Relaxed structures from a DFT study of Sn on P's site at the intrinsic stacking fault on (111) in AlP (F-43m)

They can include metastable forms, forms that only their symmetry keeps from distorting, and reference structures, such as a clean host or a free molecule. Many lattices were held, and may come from another functional. Learned potentials proposed many of the starting structures, and made any amorphous part.

A periodic cell with the fault and a point defect at one site (96 Al, 95 P and 1 Sn atoms, charge -1), relaxed in r2SCAN:
192
Lattice="11.6084 -6.7021 0 0 13.4042 0 0 0 25.2968" pbc="T T T"
Al 4 -0.073 0.042
Al 1.936 3.501 0.042
Al 11.48 6.628 0.042
P 5.815 -3.352 2.364
P 9.678 -3.353 2.358
P 3.912 -0.023 2.416
P 7.746 -0.008 2.364
P 9.663 3.35 2.364
P 1.935 3.401 2.416
P 5.8 3.35 2.358
P 0.004 6.713 2.364
P 3.865 6.714 2.364
P 7.732 6.694 2.364
P 11.566 6.678 2.416
P 1.934 10.059 2.358
Al 1.935 -1.11 3.138
Al 9.682 -1.118 3.144
Al 0.006 2.231 3.138
Al 3.864 2.232 3.138
Al 7.733 2.228 3.144
Al 11.605 2.243 3.144
Al 5.795 5.585 3.144
Al 3.873 8.946 3.143
Al 7.744 8.93 3.144
Al 5.826 -1.129 3.188
Al 1.935 5.611 3.188
Al 9.652 5.573 3.188
P 7.743 -4.471 5.52
P 11.607 -4.467 5.52
P 1.934 -1.117 5.519
P 9.678 -1.118 5.52
P 3.87 2.235 5.52
P 7.734 2.231 5.521
P 11.607 2.24 5.521
P 5.798 5.584 5.52
P 3.87 8.942 5.52
P 5.822 -1.127 5.554
P 1.934 5.606 5.554
P 9.655 5.575 5.554
Al 9.676 -5.586 6.309
Al 3.869 -2.23 6.309
Al 7.753 -2.242 6.32
Al 1.934 1.118 6.301
Al 5.801 1.116 6.309
Al 9.673 1.118 6.301
Al 0.002 4.467 6.309
Al 3.866 4.467 6.309
Al 7.724 4.46 6.32
Al 1.934 7.837 6.32
Al 5.804 7.82 6.301
Al -0.001 11.174 6.309
P 9.673 -5.584 8.681
P 3.868 -2.234 8.68
P 7.745 -2.237 8.688
P 1.934 1.117 8.675
P 5.803 1.118 8.681
P 9.673 1.118 8.674
P -0.001 4.468 8.681
P 3.869 4.468 8.681
P 7.732 4.465 8.688
P 1.934 7.828 8.688
P 5.804 7.82 8.673
P 0 11.171 8.681
Al 5.804 -3.352 9.469
Al 9.677 -3.353 9.479
Al 0 0.001 9.47
Al 3.868 0.001 9.47
Al 7.739 0.001 9.469
Al 11.607 0.001 9.469
Al 5.799 3.349 9.479
Al 1.934 3.351 9.47
Al 9.673 3.35 9.469
Al 3.87 6.703 9.469
Al 7.737 6.703 9.469
Al 1.934 10.059 9.479
P 0 0 11.846
P 3.869 0 11.846
P 7.74 0.002 11.844
P 11.606 0 11.844
P 9.674 3.349 11.844
P 1.934 3.351 11.846
P 3.871 6.702 11.844
P 7.737 6.704 11.844
P 5.803 10.052 11.844
P 9.674 -3.351 11.852
P 5.803 3.351 11.852
P 1.935 10.054 11.852
Al 3.871 -2.233 12.64
Al 7.735 -2.232 12.635
Al 1.934 1.117 12.641
Al 5.804 1.116 12.64
Al 9.673 1.117 12.643
Al 0.001 4.469 12.64
Al 3.868 4.47 12.64
Al 7.742 4.47 12.635
Al 11.606 4.469 12.64
Al 1.935 7.816 12.635
Al 5.804 7.819 12.643
Al 9.673 7.818 12.64
P 9.673 -5.584 15.011
P 3.87 -2.235 15.011
P 7.73 -2.229 15.006
P 1.935 1.117 15.014
P 5.806 1.118 15.011
P 9.674 1.117 15.017
P -0.001 4.469 15.011
P 3.871 4.469 15.011
P 7.748 4.474 15.006
P 1.935 7.809 15.006
P 5.804 7.819 15.017
P 0 11.169 15.011
Al 5.802 -3.35 15.807
Al 9.664 -3.345 15.788
Al 3.871 -0.001 15.803
Al 7.738 0.002 15.808
Al 1.935 3.353 15.803
Al 5.814 3.357 15.788
Al 9.676 3.352 15.808
Al 0 6.7 15.808
Al 3.87 6.7 15.808
Al 7.741 6.704 15.808
Al 11.607 6.701 15.803
Al 1.935 10.042 15.788
P 9.655 -3.339 18.144
P 5.825 3.363 18.144
P 1.936 10.031 18.144
P 5.802 -3.349 18.173
P 0.001 0.001 18.163
P 3.87 0.001 18.164
P 7.737 0.003 18.173
P 1.935 3.351 18.164
P 9.678 3.353 18.173
P 0 6.699 18.173
P 3.871 6.699 18.173
P 7.743 6.705 18.173
Al 11.585 -4.454 18.933
Al 3.895 2.249 18.933
Al 1.936 12.26 18.933
Al 7.738 -4.464 18.966
Al 5.801 -1.114 18.968
Al 9.671 -1.117 18.965
Al 7.742 2.238 18.965
Al 1.936 5.581 18.968
Al 5.809 5.585 18.965
Al 9.679 5.588 18.968
Al 0.003 8.933 18.966
Al 3.868 8.933 18.965
P 7.741 -4.467 21.331
P 11.579 -4.45 21.273
P 5.805 -1.116 21.335
P 9.675 -1.118 21.331
P 7.739 2.235 21.331
P 3.901 2.252 21.273
P 1.936 5.585 21.335
P 5.805 5.585 21.331
P 9.675 5.586 21.335
P 0.001 8.938 21.331
P 3.869 8.938 21.331
P 1.936 12.253 21.273
Al 1.936 1.118 21.968
Al 9.681 -5.584 22.13
Al 3.867 -2.228 22.13
Al 7.74 -2.234 22.128
Al 5.799 1.119 22.13
Al 9.675 1.117 22.121
Al 0.004 4.463 22.13
Al 3.868 4.463 22.13
Al 7.739 4.469 22.128
Al 1.936 7.82 22.128
Al 5.805 7.82 22.121
Al 0.005 11.176 22.13
P 7.751 -2.24 24.497
P 11.584 -2.172 24.5
Sn 1.936 1.118 24.499
P 5.871 1.11 24.5
P 9.674 1.118 24.49
P 11.569 4.416 24.5
P 3.896 4.531 24.5
P 7.728 4.462 24.498
P 1.935 7.833 24.497
P 5.805 7.82 24.489
P 9.609 7.811 24.5
P 3.911 11.119 24.499
Al 9.688 -3.358 25.279
Al 7.772 -0.009 25.281
Al 11.601 0.034 25.281
Al 5.791 3.344 25.279
Al 9.649 3.328 25.281
Al 3.878 6.737 25.281
Al 7.707 6.693 25.281
Al 5.83 10.031 25.281
Al 1.936 10.07 25.279
